Relaxed structures from a DFT study of interstitial O at the 1/2⟨111⟩ 71° mixed dislocation in Mo (Im-3m)

They can include metastable forms and reference structures, such as a clean host or a free molecule. Learned potentials proposed many of the starting structures, and made any amorphous part.

The defect in the dipole's cell (Mo609O), relaxed in PBEsol with the first 414 atoms held:
610
Lattice="37.2058 0 -0.4518 1.2365 31.0146 0.4354 0 0 8.1315" pbc="T T T"
Mo 36.503 13.11 -0.17
Mo 28.993 4.07 -0.117
Mo 36.82 4.25 -0.085
Mo 21.181 4.267 -0.144
Mo 25.13 6.333 -0.12
Mo 32.86 6.316 -0.112
Mo 17.371 6.608 -0.111
Mo 28.992 8.49 -0.117
Mo 36.648 8.634 -0.127
Mo 21.357 8.67 -0.1
Mo 32.789 10.741 -0.128
Mo 25.204 10.775 -0.101
Mo 28.992 12.929 -0.115
Mo 21.506 13.174 -0.055
Mo 13.905 9.036 0.001
Mo 17.725 11.089 -0.047
Mo 14.124 13.567 0.037
Mo 17.855 15.637 0.018
Mo 10.41 11.468 0.111
Mo 10.399 15.875 0.106
Mo 6.924 9.01 0.228
Mo 6.688 13.537 0.182
Mo 2.95 15.581 0.2
Mo 3.434 6.584 0.337
Mo 3.089 11.046 0.273
Mo 3.693 2.279 0.429
Mo 7.634 4.643 0.438
Mo 7.77 0.3 0.521
Mo 15.705 0.194 0.643
Mo 11.747 2.535 0.604
Mo 19.779 2.158 0.719
Mo 15.888 4.507 0.737
Mo 11.963 6.821 0.708
Mo 35.569 2.031 0.842
Mo 31.592 4.093 0.797
Mo 23.794 4.17 0.767
Mo 27.705 6.286 0.785
Mo 35.445 6.386 0.794
Mo 19.969 6.503 0.786
Mo 31.546 8.502 0.784
Mo 23.896 8.584 0.795
Mo 16.336 8.886 0.841
Mo 27.727 10.72 0.792
Mo 35.31 10.815 0.764
Mo 20.198 10.967 0.831
Mo 31.505 12.939 0.774
Mo 23.987 13.062 0.827
Mo 16.582 13.432 0.902
Mo 20.321 15.509 0.894
Mo 5.072 28.987 0.946
Mo 9.275 9.206 1.041
Mo 12.848 11.391 0.952
Mo 9.16 13.642 1.036
Mo 12.898 15.846 0.98
Mo 16.654 17.957 0.961
Mo 9.136 18.08 1.014
Mo 5.331 20.204 1.024
Mo 12.914 20.298 0.997
Mo 16.745 22.435 0.993
Mo 9.094 22.517 1.004
Mo 5.196 24.632 0.994
Mo 12.935 24.733 1.003
Mo 16.847 26.849 1.021
Mo 9.049 26.926 0.991
Mo 12.955 29.146 1.013
Mo 5.542 11.198 1.137
Mo 5.418 15.718 1.07
Mo 6.079 6.699 1.244
Mo 1.978 8.735 1.219
Mo 1.771 13.242 1.159
Mo 2.253 4.361 1.279
Mo 2.436 0.066 1.365
Mo 6.379 2.417 1.367
Mo 10.411 0.344 1.469
Mo 10.405 4.759 1.465
Mo 18.37 0.067 1.57
Mo 22.428 2.039 1.639
Mo 14.434 2.425 1.569
Mo 37.691 15.438 1.589
Mo 26.396 4.1 1.68
Mo 34.199 4.157 1.712
Mo 18.549 4.379 1.656
Mo 30.28 6.28 1.691
Mo 22.553 6.41 1.687
Mo 14.726 6.717 1.691
Mo 26.442 8.519 1.693
Mo 34.1 8.553 1.686
Mo 18.83 8.77 1.719
Mo 30.258 10.707 1.687
Mo 22.694 10.862 1.719
Mo 26.483 12.975 1.71
Mo 34.012 13.005 1.66
Mo 15.277 11.234 1.798
Mo 19.039 13.299 1.776
Mo 22.786 15.382 1.77
Mo 19.135 17.845 1.843
Mo 11.562 9.219 1.891
Mo 11.65 13.653 1.893
Mo 7.902 15.827 1.942
Mo 15.384 15.757 1.855
Mo 11.649 18.09 1.903
Mo 15.437 20.244 1.889
Mo 7.852 20.278 1.916
Mo 19.283 22.349 1.888
Mo 11.648 22.529 1.905
Mo 7.78 24.703 1.9
Mo 15.511 24.686 1.909
Mo 3.821 26.769 1.873
Mo 19.46 26.752 1.932
Mo 11.648 26.949 1.905
Mo 7.714 29.086 1.871
Mo 15.577 29.082 1.937
Mo 7.973 11.368 1.982
Mo 4.231 13.387 2.03
Mo 4.138 17.908 1.959
Mo 0.83 6.478 2.149
Mo 4.482 8.855 2.097
Mo 0.609 10.919 2.105
Mo 1.02 2.149 2.216
Mo 4.919 4.491 2.198
Mo 8.834 6.815 2.218
Mo 5.109 0.192 2.293
Mo 9.07 2.532 2.331
Mo 13.05 0.301 2.416
Mo 17.114 2.289 2.507
Mo 13.177 4.653 2.495
Mo 36.503 13.11 2.54
Mo 28.993 4.07 2.593
Mo 36.82 4.25 2.625
Mo 21.181 4.267 2.567
Mo 25.13 6.333 2.59
Mo 32.86 6.316 2.599
Mo 17.371 6.608 2.6
Mo 28.992 8.49 2.594
Mo 36.648 8.634 2.584
Mo 21.357 8.67 2.61
Mo 32.789 10.741 2.583
Mo 25.204 10.775 2.61
Mo 28.992 12.929 2.596
Mo 13.905 9.036 2.712
Mo 17.725 11.089 2.663
Mo 21.506 13.174 2.656
Mo 14.124 13.567 2.748
Mo 17.855 15.637 2.729
Mo 10.41 11.467 2.822
Mo 10.399 15.875 2.816
Mo 6.629 18.014 2.839
Mo 14.158 18.044 2.789
Mo 17.947 20.157 2.78
Mo 10.383 20.311 2.812
Mo 6.541 22.465 2.813
Mo 14.199 22.5 2.805
Mo 18.088 24.609 2.811
Mo 10.36 24.739 2.807
Mo 6.441 26.862 2.786
Mo 14.244 26.919 2.819
Mo 10.339 29.147 2.796
Mo 6.924 9.01 2.939
Mo 6.688 13.537 2.893
Mo 2.95 15.581 2.911
Mo 18.212 28.98 2.86
Mo 3.434 6.584 3.047
Mo 3.089 11.046 2.983
Mo 3.693 2.279 3.139
Mo 7.634 4.643 3.148
Mo 7.77 0.3 3.232
Mo 11.747 2.535 3.315
Mo 15.705 0.194 3.353
Mo 19.779 2.158 3.43
Mo 15.888 4.507 3.448
Mo 11.963 6.821 3.419
Mo 31.592 4.093 3.508
Mo 23.794 4.17 3.477
Mo 27.705 6.286 3.495
Mo 35.445 6.386 3.505
Mo 19.969 6.503 3.497
Mo 31.546 8.502 3.495
Mo 23.896 8.584 3.505
Mo 27.727 10.72 3.502
Mo 35.31 10.815 3.475
Mo 20.198 10.967 3.542
Mo 31.505 12.939 3.485
Mo 23.987 13.062 3.537
Mo 35.569 2.031 3.553
Mo 16.336 8.886 3.552
Mo 16.582 13.432 3.612
Mo 20.321 15.509 3.605
Mo 12.848 11.391 3.662
Mo 9.16 13.642 3.746
Mo 12.898 15.846 3.691
Mo 16.654 17.957 3.672
Mo 9.136 18.08 3.725
Mo 5.331 20.204 3.735
Mo 12.914 20.298 3.707
Mo 16.745 22.435 3.704
Mo 9.094 22.517 3.714
Mo 5.196 24.632 3.704
Mo 12.935 24.733 3.714
Mo 16.847 26.849 3.732
Mo 9.049 26.926 3.701
Mo 5.072 28.987 3.657
Mo 12.955 29.146 3.724
Mo 9.274 9.205 3.752
Mo 5.542 11.198 3.848
Mo 5.418 15.718 3.78
Mo 1.978 8.735 3.929
Mo 1.771 13.242 3.869
Mo 2.253 4.361 3.99
Mo 6.079 6.699 3.954
Mo 2.436 0.066 4.075
Mo 6.379 2.417 4.078
Mo 10.411 0.344 4.179
Mo 10.405 4.759 4.176
Mo 18.37 0.067 4.28
Mo 22.428 2.039 4.349
Mo 14.434 2.425 4.279
Mo 37.691 15.438 4.299
Mo 26.396 4.1 4.39
Mo 34.199 4.157 4.423
Mo 18.549 4.379 4.367
Mo 30.28 6.28 4.402
Mo 22.553 6.41 4.398
Mo 14.726 6.717 4.402
Mo 26.442 8.519 4.404
Mo 34.1 8.553 4.396
Mo 18.83 8.77 4.429
Mo 30.258 10.707 4.397
Mo 22.694 10.862 4.429
Mo 26.483 12.975 4.42
Mo 34.012 13.005 4.37
Mo 15.277 11.234 4.509
Mo 19.039 13.299 4.487
Mo 22.786 15.382 4.48
Mo 11.562 9.219 4.602
Mo 11.65 13.653 4.603
Mo 15.384 15.757 4.565
Mo 19.135 17.845 4.553
Mo 11.649 18.09 4.613
Mo 15.437 20.244 4.6
Mo 7.852 20.278 4.627
Mo 19.283 22.349 4.599
Mo 11.648 22.529 4.616
Mo 7.78 24.703 4.61
Mo 15.511 24.686 4.619
Mo 3.821 26.769 4.584
Mo 19.46 26.752 4.642
Mo 11.648 26.949 4.616
Mo 7.714 29.086 4.581
Mo 15.577 29.082 4.647
Mo 7.973 11.368 4.693
Mo 4.231 13.387 4.741
Mo 7.902 15.827 4.653
Mo 4.138 17.908 4.669
Mo 4.482 8.855 4.808
Mo 0.609 10.919 4.816
Mo 1.02 2.149 4.926
Mo 4.919 4.491 4.909
Mo 0.83 6.478 4.86
Mo 8.834 6.815 4.928
Mo 5.109 0.192 5.004
Mo 9.07 2.532 5.041
Mo 13.05 0.301 5.126
Mo 17.114 2.289 5.218
Mo 13.177 4.653 5.205
Mo 28.993 4.07 5.304
Mo 36.82 4.25 5.336
Mo 21.181 4.267 5.277
Mo 25.13 6.333 5.301
Mo 32.86 6.316 5.309
Mo 17.371 6.608 5.31
Mo 28.992 8.49 5.304
Mo 36.648 8.634 5.294
Mo 21.357 8.67 5.321
Mo 32.788 10.741 5.293
Mo 25.204 10.775 5.32
Mo 28.992 12.929 5.307
Mo 36.503 13.11 5.251
Mo 13.905 9.036 5.422
Mo 17.725 11.089 5.374
Mo 21.506 13.174 5.366
Mo 17.855 15.637 5.439
Mo 10.41 11.467 5.532
Mo 14.124 13.567 5.459
Mo 10.399 15.875 5.527
Mo 14.158 18.044 5.5
Mo 17.947 20.157 5.49
Mo 10.383 20.311 5.522
Mo 6.541 22.465 5.524
Mo 14.199 22.5 5.516
Mo 18.088 24.609 5.522
Mo 10.36 24.739 5.518
Mo 6.441 26.862 5.497
Mo 14.244 26.919 5.529
Mo 10.339 29.147 5.507
Mo 6.924 9.01 5.649
Mo 6.688 13.537 5.603
Mo 2.95 15.581 5.621
Mo 6.629 18.014 5.55
Mo 18.212 28.98 5.57
Mo 3.089 11.046 5.694
Mo 3.693 2.279 5.85
Mo 3.434 6.584 5.758
Mo 7.77 0.3 5.942
Mo 7.634 4.642 5.859
Mo 11.747 2.535 6.025
Mo 15.705 0.194 6.064
Mo 19.779 2.158 6.14
Mo 11.963 6.821 6.129
Mo 31.592 4.093 6.218
Mo 23.794 4.17 6.188
Mo 15.888 4.507 6.158
Mo 27.705 6.286 6.206
Mo 35.445 6.386 6.215
Mo 19.969 6.503 6.207
Mo 31.546 8.502 6.205
Mo 23.896 8.584 6.216
Mo 27.727 10.72 6.213
Mo 35.31 10.815 6.185
Mo 31.505 12.939 6.195
Mo 23.987 13.062 6.248
Mo 35.569 2.031 6.263
Mo 16.336 8.886 6.262
Mo 20.198 10.967 6.252
Mo 16.582 13.432 6.323
Mo 20.321 15.509 6.315
Mo 12.848 11.39 6.373
Mo 12.898 15.846 6.401
Mo 16.654 17.957 6.382
Mo 9.136 18.08 6.435
Mo 5.331 20.204 6.445
Mo 12.914 20.298 6.418
Mo 16.745 22.435 6.415
Mo 9.094 22.517 6.425
Mo 5.196 24.632 6.415
Mo 12.935 24.733 6.424
Mo 16.847 26.849 6.442
Mo 9.049 26.926 6.412
Mo 5.072 28.987 6.367
Mo 12.955 29.146 6.434
Mo 9.274 9.206 6.463
Mo 9.16 13.642 6.457
Mo 5.418 15.718 6.491
Mo 1.978 8.735 6.64
Mo 5.542 11.198 6.558
Mo 1.771 13.242 6.58
Mo 2.253 4.361 6.7
Mo 6.079 6.699 6.665
Mo 2.436 0.066 6.786
Mo 6.379 2.417 6.789
Mo 10.411 0.344 6.89
Mo 10.405 4.758 6.887
Mo 18.37 0.067 6.991
Mo 14.434 2.425 6.99
Mo 37.691 15.438 7.009
Mo 22.428 2.039 7.06
Mo 26.396 4.1 7.101
Mo 34.199 4.157 7.134
Mo 18.549 4.379 7.078
Mo 30.28 6.28 7.113
Mo 22.553 6.41 7.109
Mo 14.726 6.717 7.113
Mo 26.442 8.519 7.115
Mo 34.1 8.553 7.107
Mo 18.83 8.77 7.14
Mo 30.258 10.707 7.108
Mo 22.694 10.862 7.14
Mo 26.483 12.975 7.131
Mo 34.012 13.005 7.081
Mo 15.277 11.234 7.22
Mo 19.039 13.299 7.198
Mo 22.786 15.382 7.191
Mo 11.562 9.219 7.313
Mo 11.65 13.653 7.314
Mo 15.384 15.757 7.276
Mo 19.135 17.845 7.264
Mo 11.649 18.09 7.324
Mo 15.437 20.244 7.311
Mo 7.852 20.278 7.338
Mo 19.283 22.349 7.31
Mo 11.648 22.529 7.327
Mo 7.78 24.703 7.321
Mo 15.511 24.686 7.33
Mo 3.821 26.769 7.295
Mo 11.648 26.949 7.327
Mo 7.714 29.086 7.292
Mo 7.973 11.368 7.404
Mo 7.902 15.827 7.364
Mo 4.138 17.908 7.38
Mo 19.46 26.752 7.353
Mo 15.577 29.082 7.358
Mo 4.482 8.855 7.519
Mo 0.609 10.919 7.527
Mo 4.231 13.387 7.452
Mo 1.02 2.149 7.637
Mo 4.919 4.491 7.62
Mo 0.83 6.478 7.571
Mo 8.834 6.815 7.639
Mo 5.109 0.192 7.715
Mo 13.05 0.301 7.837
Mo 9.07 2.532 7.752
Mo 17.114 2.289 7.929
Mo 13.177 4.653 7.916
Mo 14.158 18.044 8.211
Mo 17.947 20.157 8.201
Mo 10.383 20.311 8.233
Mo 6.541 22.465 8.235
Mo 14.199 22.5 8.227
Mo 18.088 24.609 8.233
Mo 10.36 24.739 8.229
Mo 6.441 26.862 8.208
Mo 14.244 26.919 8.24
Mo 10.339 29.147 8.218
Mo 6.629 18.014 8.261
Mo 18.212 28.98 8.281
Mo 32.739 15.194 -0.154
Mo 25.067 1.935 -0.148
Mo 32.924 1.933 -0.082
Mo 25.257 15.26 -0.067
Mo 21.6 17.717 0.012
Mo 25.352 19.776 -0.004
Mo 21.801 22.247 0.073
Mo 25.865 24.299 0.111
Mo 22.084 26.645 0.133
Mo 26.203 28.6 0.221
Mo 22.27 30.954 0.218
Mo 30.229 30.667 0.323
Mo 30.216 26.277 0.373
Mo 34.273 28.611 0.423
Mo 38.208 30.956 0.425
Mo 34.605 24.323 0.547
Mo 35.098 19.824 0.647
Mo 35.222 15.303 0.718
Mo 27.687 1.87 0.778
Mo 27.743 15.169 0.809
Mo 31.481 17.38 0.753
Mo 27.784 19.62 0.84
Mo 31.351 21.821 0.757
Mo 24.057 17.583 0.888
Mo 20.439 20.05 0.958
Mo 24.288 22.13 0.955
Mo 1.467 22.278 1.018
Mo 20.667 24.516 1.004
Mo 1.195 26.664 0.96
Mo 1.663 17.776 1.082
Mo 28.641 24.188 1.081
Mo 24.737 26.519 1.053
Mo 20.859 28.864 1.069
Mo 24.936 30.826 1.147
Mo 28.892 28.473 1.197
Mo 32.869 30.716 1.27
Mo 37.24 24.437 1.439
Mo 33.037 26.383 1.359
Mo 36.96 28.751 1.359
Mo 37.554 19.97 1.511
Mo 33.72 22.021 1.545
Mo 33.949 17.489 1.604
Mo 30.299 1.869 1.704
Mo 30.243 15.145 1.683
Mo 30.229 19.545 1.681
Mo 26.515 17.445 1.753
Mo 22.907 19.926 1.839
Mo 26.72 21.982 1.806
Mo 3.997 22.382 1.913
Mo 23.251 24.414 1.904
Mo 27.436 26.378 2
Mo 23.522 28.736 1.993
Mo 27.596 30.709 2.088
Mo 31.574 28.479 2.175
Mo 35.535 30.831 2.207
Mo 31.866 24.202 2.305
Mo 35.753 26.545 2.299
Mo 36.174 22.16 2.391
Mo 36.408 17.634 2.468
Mo 32.667 19.659 2.513
Mo 25.066 1.935 2.564
Mo 32.924 1.933 2.629
Mo 32.739 15.195 2.556
Mo 25.256 15.259 2.644
Mo 28.991 17.363 2.608
Mo 29.065 21.787 2.628
Mo 21.601 17.718 2.723
Mo 25.356 19.781 2.705
Mo 2.421 28.873 2.736
Mo 2.829 20.096 2.845
Mo 21.801 22.246 2.783
Mo 25.889 24.303 2.809
Mo 2.614 24.54 2.798
Mo 22.084 26.645 2.843
Mo 26.203 28.597 2.933
Mo 22.27 30.954 2.929
Mo 30.231 30.663 3.038
Mo 30.237 26.218 3.062
Mo 34.274 28.616 3.133
Mo 38.209 30.957 3.135
Mo 34.66 24.323 3.223
Mo 35.221 15.302 3.428
Mo 35.102 19.819 3.357
Mo 27.686 1.869 3.488
Mo 27.743 15.169 3.519
Mo 31.482 17.379 3.466
Mo 31.361 21.813 3.462
Mo 24.056 17.583 3.597
Mo 27.783 19.616 3.55
Mo 20.438 20.049 3.669
Mo 24.287 22.131 3.662
Mo 1.466 22.28 3.728
Mo 28.516 24.148 3.735
Mo 20.665 24.516 3.715
Mo 1.196 26.662 3.669
Mo 1.664 17.774 3.792
Mo 24.736 26.52 3.762
Mo 20.858 28.864 3.78
Mo 28.903 28.454 3.908
Mo 24.937 30.825 3.859
Mo 32.872 30.719 3.98
Mo 33.062 26.407 4.051
Mo 36.962 28.751 4.072
Mo 37.555 19.969 4.222
Mo 37.236 24.435 4.156
Mo 33.952 17.486 4.315
Mo 33.732 22.006 4.254
Mo 30.301 1.869 4.415
Mo 30.243 15.144 4.393
Mo 30.232 19.549 4.392
Mo 26.515 17.445 4.463
Mo 22.907 19.925 4.548
Mo 26.702 21.971 4.516
Mo 3.999 22.382 4.624
Mo 23.253 24.413 4.61
Mo 27.441 26.362 4.717
Mo 23.521 28.736 4.703
Mo 27.597 30.708 4.8
Mo 32.14 24.183 4.923
Mo 31.565 28.471 4.89
Mo 35.535 30.832 4.918
Mo 35.753 26.539 5.009
Mo 36.173 22.162 5.106
Mo 36.409 17.631 5.18
Mo 32.66 19.668 5.229
Mo 25.066 1.936 5.273
Mo 32.924 1.933 5.34
Mo 32.739 15.194 5.268
Mo 28.992 17.362 5.318
Mo 29.025 21.734 5.338
Mo 25.256 15.259 5.354
Mo 21.6 17.717 5.433
Mo 25.352 19.779 5.416
Mo 2.421 28.873 5.446
Mo 21.8 22.247 5.493
Mo 25.855 24.299 5.522
Mo 2.618 24.539 5.508
Mo 2.828 20.096 5.555
Mo 22.084 26.644 5.554
Mo 26.209 28.591 5.643
Mo 22.27 30.954 5.639
Mo 30.231 30.664 5.745
Mo 30.237 26.186 5.753
Mo 34.277 28.615 5.846
Mo 38.209 30.957 5.846
Mo 34.625 24.324 5.964
Mo 35.221 15.303 6.14
Mo 35.099 19.824 6.067
Mo 27.687 1.869 6.198
Mo 27.743 15.17 6.229
Mo 31.481 17.381 6.176
Mo 31.337 21.87 6.169
O 30.562 24.042 6.219
Mo 24.056 17.582 6.308
Mo 27.783 19.615 6.261
Mo 20.439 20.049 6.379
Mo 24.282 22.128 6.376
Mo 1.468 22.28 6.438
Mo 20.665 24.516 6.426
Mo 1.196 26.662 6.381
Mo 1.664 17.775 6.503
Mo 28.472 24.143 6.512
Mo 24.735 26.518 6.474
Mo 20.858 28.864 6.49
Mo 28.906 28.462 6.612
Mo 24.936 30.828 6.567
Mo 32.869 30.714 6.69
Mo 33.055 26.402 6.782
Mo 36.96 28.749 6.781
Mo 37.553 19.97 6.934
Mo 37.234 24.435 6.869
Mo 33.949 17.489 7.026
Mo 33.722 22.008 6.967
Mo 30.3 1.869 7.126
Mo 30.243 15.144 7.105
Mo 30.231 19.552 7.101
Mo 26.513 17.443 7.175
Mo 26.703 21.975 7.226
Mo 22.907 19.925 7.26
Mo 3.998 22.381 7.335
Mo 23.249 24.413 7.324
Mo 27.444 26.364 7.425
Mo 23.522 28.736 7.414
Mo 27.592 30.713 7.509
Mo 31.574 28.472 7.595
Mo 35.535 30.832 7.629
Mo 35.75 26.539 7.725
Mo 36.171 22.164 7.815
Mo 31.921 24.198 7.765
Mo 36.408 17.633 7.889
Mo 32.663 19.671 7.929
Mo 28.99 17.361 8.028
Mo 29.044 21.761 8.059
Mo 2.614 24.539 8.217
Mo 2.421 28.873 8.156
Mo 2.829 20.096 8.265
